Relaxed structures: F-43m ScPdSb(110) on Fm-3m Xe(110)

1 cell of ScPdSb(110) on 1 of Xe(110), with [1-10] along [1-10]; the film is strained by −3.3% and −3.3% in the plane and +2.7% along its normal. The learned potential PET-MAD placed the film on the substrate, for up to three pairs of terminations. DFT then relaxed up to 6 Å on each side of the interface, with the rest of the substrate held and the rest of the film rigid, and the same atoms of each slab alone.

The interface (10 Pd, 10 Sb, 10 Sc and 9 Xe atoms), relaxed in r2SCAN+rVV10:
39
Lattice="4.3282 0 0 0 6.1209 0 0 0 56" pbc="T T F"
Xe 4.308 0.002 7.37
Xe 2.14 3.061 9.628
Xe 4.302 6.117 11.838
Xe 2.164 3.061 14.06
Xe 0 0 16.224
Xe 2.164 3.061 18.388
Xe 0.019 6.09 20.62
Xe 2.187 2.994 22.879
Xe 0.017 6.029 24.938
Sb 2.206 3.001 27.611
Pd 0.042 1.363 27.909
Sc 2.207 5.933 27.905
Sc 0.042 2.81 30.036
Pd 2.207 4.371 30.097
Sb 0.042 5.912 30.084
Pd 0.043 1.285 32.363
Sb 2.207 2.861 32.365
Sc 2.207 5.87 32.376
Sc 0.042 2.799 34.658
Pd 2.208 4.345 34.657
Sb 0.043 5.917 34.658
Pd 0.044 1.285 36.954
Sb 2.207 2.857 36.955
Sc 2.206 5.86 36.955
Sc 0.042 2.799 39.251
Pd 2.208 4.345 39.251
Sb 0.043 5.917 39.251
Pd 0.044 1.285 41.548
Sb 2.207 2.857 41.548
Sc 2.206 5.86 41.548
Sc 0.042 2.799 43.845
Pd 2.208 4.345 43.844
Sb 0.043 5.917 43.845
Pd 0.045 1.285 46.109
Sb 2.209 2.853 46.137
Sc 2.21 5.876 46.159
Sc 0.047 2.869 48.326
Pd 2.213 4.447 48.324
Sb 0.045 6.049 48.614

The strained slab of F-43m ScPdSb(110) alone (10 Pd, 10 Sb and 10 Sc atoms), relaxed in r2SCAN+rVV10:
30
Lattice="4.3282 0 0 0 6.1209 0 0 0 34.56" pbc="T T F"
Sb 2.206 2.993 6.771
Pd 0.042 1.365 7.089
Sc 2.206 5.938 7.057
Sc 0.041 2.803 9.213
Sb 0.042 5.901 9.245
Pd 2.205 4.362 9.269
Pd 0.041 1.274 11.534
Sb 2.205 2.849 11.532
Sc 2.205 5.859 11.539
Sc 0.04 2.788 13.825
Pd 2.206 4.335 13.824
Sb 0.041 5.907 13.825
Pd 0.042 1.274 16.121
Sb 2.205 2.846 16.122
Sc 2.204 5.849 16.122
Sc 0.04 2.788 18.418
Pd 2.206 4.335 18.418
Sb 0.041 5.907 18.418
Pd 0.042 1.274 20.715
Sb 2.205 2.846 20.715
Sc 2.204 5.849 20.715
Sc 0.04 2.788 23.012
Pd 2.206 4.335 23.012
Sb 0.041 5.907 23.012
Pd 0.043 1.274 25.276
Sb 2.206 2.842 25.304
Sc 2.208 5.865 25.326
Sc 0.044 2.858 27.493
Pd 2.21 4.436 27.491
Sb 0.043 6.038 27.781
